Relaxed surfaces of SbAs3In4 (Pmn21)

Miller indices refer to the conventional cell with roughly a = 8.7 Å, b = 7.6 Å, c = 7.2 Å. A slab's termination, or an adsorbate's site, needn't be the most stable one. Unless it was free, the lattice is the bulk crystal's, which may come from another functional.

A (010) slab (12 As, 16 In and 4 Sb atoms), relaxed in r2SCAN+rVV10:
32
Lattice="7.1874 0 0 0 8.7311 0 0 0 27.0215" pbc="T T F"
Sb 0.167 0 6.801
As 0.099 4.366 6.996
In 4.787 0 7.764
In 4.886 4.366 7.878
In 0.779 2.246 8.408
In 0.779 6.486 8.408
As 3.51 2.192 8.484
As 3.51 6.539 8.484
As 7.127 2.191 10.933
As 7.127 6.54 10.933
In 4.473 2.108 10.981
In 4.473 6.623 10.981
In 0.875 0 12.064
As 3.519 0 12.227
In 0.699 4.366 12.25
Sb 3.516 4.366 12.318
Sb 7.11 0 14.704
In 4.292 0 14.771
As 7.113 4.366 14.794
In 4.469 4.366 14.958
In 0.879 2.258 16.04
In 0.879 6.473 16.04
As 3.533 2.174 16.088
As 3.533 6.557 16.088
As 7.104 2.174 18.537
As 7.104 6.557 18.537
In 4.372 2.12 18.614
In 4.372 6.611 18.614
In 1.292 0 19.143
In 1.193 4.366 19.257
As 3.693 0 20.025
Sb 3.76 4.366 20.22

A (010) slab (12 As, 16 In and 4 Sb atoms), relaxed in r2SCAN+rVV10:
32
Lattice="7.1874 0 0 0 8.7311 0 0 0 27.042" pbc="T T F"
As 0.109 2.2 6.91
As 0.109 6.532 6.91
In 4.907 2.089 7.774
In 4.907 6.642 7.774
In 0.797 0 8.234
In 0.608 4.366 8.387
As 3.508 0 8.473
Sb 3.474 4.366 8.494
Sb 7.143 0 10.941
In 4.319 0 11.028
As 7.135 4.366 10.985
In 4.489 4.366 11.158
As 3.529 2.18 12.303
In 0.877 2.273 12.274
In 0.877 6.458 12.274
As 3.529 6.551 12.303
As 7.123 2.186 14.739
As 7.123 6.545 14.739
In 4.471 2.093 14.768
In 4.471 6.639 14.768
In 0.895 0 15.884
In 0.725 4.366 16.014
As 3.541 0 16.057
Sb 3.549 4.366 16.101
Sb 7.068 0 18.548
As 7.102 4.366 18.569
In 4.202 0 18.655
In 4.391 4.366 18.808
In 1.313 2.276 19.268
In 1.313 6.455 19.268
As 3.703 2.166 20.132
As 3.703 6.565 20.132

A (100) slab (12 As, 16 In and 4 Sb atoms), relaxed in r2SCAN+rVV10 with the first 16 atoms held:
32
Lattice="7.1874 0 0 0 7.5591 0 0 0 29.707" pbc="T T F"
In 4.365 1.218 11.536
Sb 7.179 1.245 11.536
In 0.943 6.166 11.536
As 3.587 6.253 11.536
In 4.541 4.988 13.631
As 3.593 2.53 13.706
As -0.001 5.029 13.731
In 0.948 2.571 13.806
As 7.181 1.306 15.901
In 4.537 1.393 15.901
In 0.771 6.341 15.901
Sb 3.585 6.314 15.901
In 0.948 2.571 17.996
As 3.593 2.53 18.096
As -0.001 5.029 18.072
In 4.541 4.988 18.171
Sb 3.667 6.118 6.839
As 0.053 1.407 6.937
In 4.806 0.947 7.709
In 1.087 6.711 7.704
In 0.904 2.516 9.176
In 4.486 5.058 9.336
As 3.57 2.55 9.38
As 7.165 5 9.361
Sb 7.182 1.211 20.27
In 4.348 1.26 20.314
In 0.941 6.121 20.306
As 3.605 6.259 20.309
In 4.861 4.603 21.919
In 1.261 2.972 22.023
As 3.706 2.386 22.622
As 0.097 5.193 22.639

A (110) slab (12 As, 16 In and 4 Sb atoms), relaxed in r2SCAN+rVV10:
32
Lattice="7.1874 0 0 0 11.5487 0 0 0 24.7954" pbc="T T F"
Sb 3.637 2.634 6.806
As 0.01 11.397 7.471
In 1.086 2.189 7.81
In 4.757 0.463 8.112
As 3.644 6.652 8.282
In 4.359 4.222 9.056
As 7.074 4.152 9.105
In 1.241 6.385 9.135
In 0.872 10.662 9.854
As 3.537 10.655 9.995
In 4.442 8.156 10.276
As 7.112 8.236 10.435
As 3.504 3.265 11.409
In 0.837 3.394 11.498
In 4.288 0.764 11.927
Sb 7.121 0.773 11.946
Sb 3.527 7.476 12.849
In 0.694 7.484 12.869
In 4.431 4.855 13.298
As 7.098 4.983 13.387
As 3.518 0.012 14.36
In 0.848 0.092 14.519
As 7.131 9.142 14.801
In 4.465 9.135 14.942
In 4.835 1.863 15.66
In 0.765 4.027 15.739
As 3.48 4.096 15.69
As 0.05 1.596 16.514
In 1.163 7.785 16.683
In 4.679 6.059 16.986
As 3.604 8.4 17.324
Sb 0.043 5.614 17.989

A (120) slab (18 As, 24 In and 6 Sb atoms), relaxed in r2SCAN+rVV10:
48
Lattice="7.1874 0 0 0 19.0282 0 0 0 24.0822" pbc="T T F"
As 0.019 1.412 7.006
As 3.596 4.093 7.232
In 4.775 1.842 7.788
As 0 8.937 7.754
In 1.165 3.52 7.952
Sb 3.6 11.816 7.975
Sb 0.086 16.377 8.4
In 4.749 9.345 8.537
In 1.036 11.087 8.79
In 0.748 0.003 9.141
As 3.474 19 9.137
In 4.727 16.709 9.407
In 4.445 5.05 9.542
As 7.114 5.033 9.704
In 0.846 7.528 9.822
As 3.515 7.51 9.95
In 4.42 12.525 10.593
As 7.101 12.579 10.642
In 0.85 15.084 10.763
As 3.524 15.013 10.999
In 4.427 0.916 11.45
As 7.102 0.989 11.475
In 0.683 3.538 11.775
Sb 3.52 3.563 11.76
In 4.277 8.481 12.307
Sb 7.114 8.456 12.322
As 3.508 11.03 12.607
In 0.833 11.103 12.632
As 7.118 16.034 13.083
In 4.444 15.963 13.319
As 3.507 18.468 13.44
In 0.826 18.523 13.489
As 7.109 4.509 14.132
In 4.439 4.491 14.26
As 3.52 6.986 14.378
In 0.852 6.969 14.54
In 1.134 14.338 14.676
In 4.342 12.016 14.942
As 7.068 12.047 14.945
In 4.63 0.932 15.293
In 1.155 2.674 15.545
Sb 3.68 14.67 15.682
Sb 0.006 0.203 16.107
In 4.759 8.499 16.13
As 3.594 3.082 16.328
In 1.181 10.177 16.294
As 0.002 7.926 16.85
As 3.613 10.607 17.076

A (100) slab (24 As, 32 In and 8 Sb atoms), relaxed in r2SCAN+rVV10:
64
Lattice="7.1874 0 0 0 15.1183 0 0 0 31.9773" pbc="T T F"
As 3.661 9.967 7.148
As 0.05 12.78 7.133
In 1.237 10.586 7.768
In 4.837 12.155 7.875
Sb 0.115 1.491 9.037
As 3.665 6.123 9.106
In 4.202 8.701 9.421
Sb 7.07 8.769 9.418
As 3.515 13.829 9.432
In 0.796 13.894 9.429
In 4.755 0.958 9.952
In 1.281 6.425 9.983
In 4.497 5.082 11.366
In 0.885 2.468 11.551
As 3.561 2.582 11.624
As 3.522 10.067 11.616
In 4.458 12.532 11.576
As 7.123 12.628 11.623
As 7.146 4.976 11.695
In 0.864 10.149 11.709
As 7.142 1.315 13.746
Sb 3.551 6.286 13.747
In 4.494 1.422 13.824
In 0.731 6.338 13.847
In 4.473 8.934 13.802
As 7.123 8.866 13.817
In 0.711 13.903 13.807
Sb 3.532 13.891 13.844
In 0.895 2.571 15.857
In 0.889 10.121 15.925
As 3.537 2.538 16.009
As 7.13 5.027 15.994
As 3.536 10.092 15.984
As 7.131 12.58 15.969
In 4.483 4.997 16.053
In 4.488 12.548 16.12
Sb 7.125 1.227 18.133
In 4.324 8.781 18.13
In 4.305 1.216 18.17
In 0.879 6.184 18.175
As 3.529 6.252 18.161
Sb 7.145 8.833 18.23
In 0.9 13.696 18.154
As 3.548 13.803 18.232
In 4.458 4.969 20.269
As 3.552 10.143 20.283
As 3.529 2.49 20.355
In 0.864 2.586 20.401
As 7.116 5.051 20.361
As 7.155 12.537 20.353
In 4.479 12.65 20.426
In 0.904 10.036 20.611
In 4.874 8.694 21.995
In 1.161 14.16 22.026
In 4.39 1.224 22.548
As 7.108 1.29 22.546
Sb 3.477 6.35 22.559
In 0.608 6.418 22.556
As 0.072 8.995 22.871
Sb 3.709 13.627 22.94
In 1.243 2.964 24.103
In 4.83 4.533 24.209
As 3.643 2.339 24.844
As 0.067 5.151 24.829
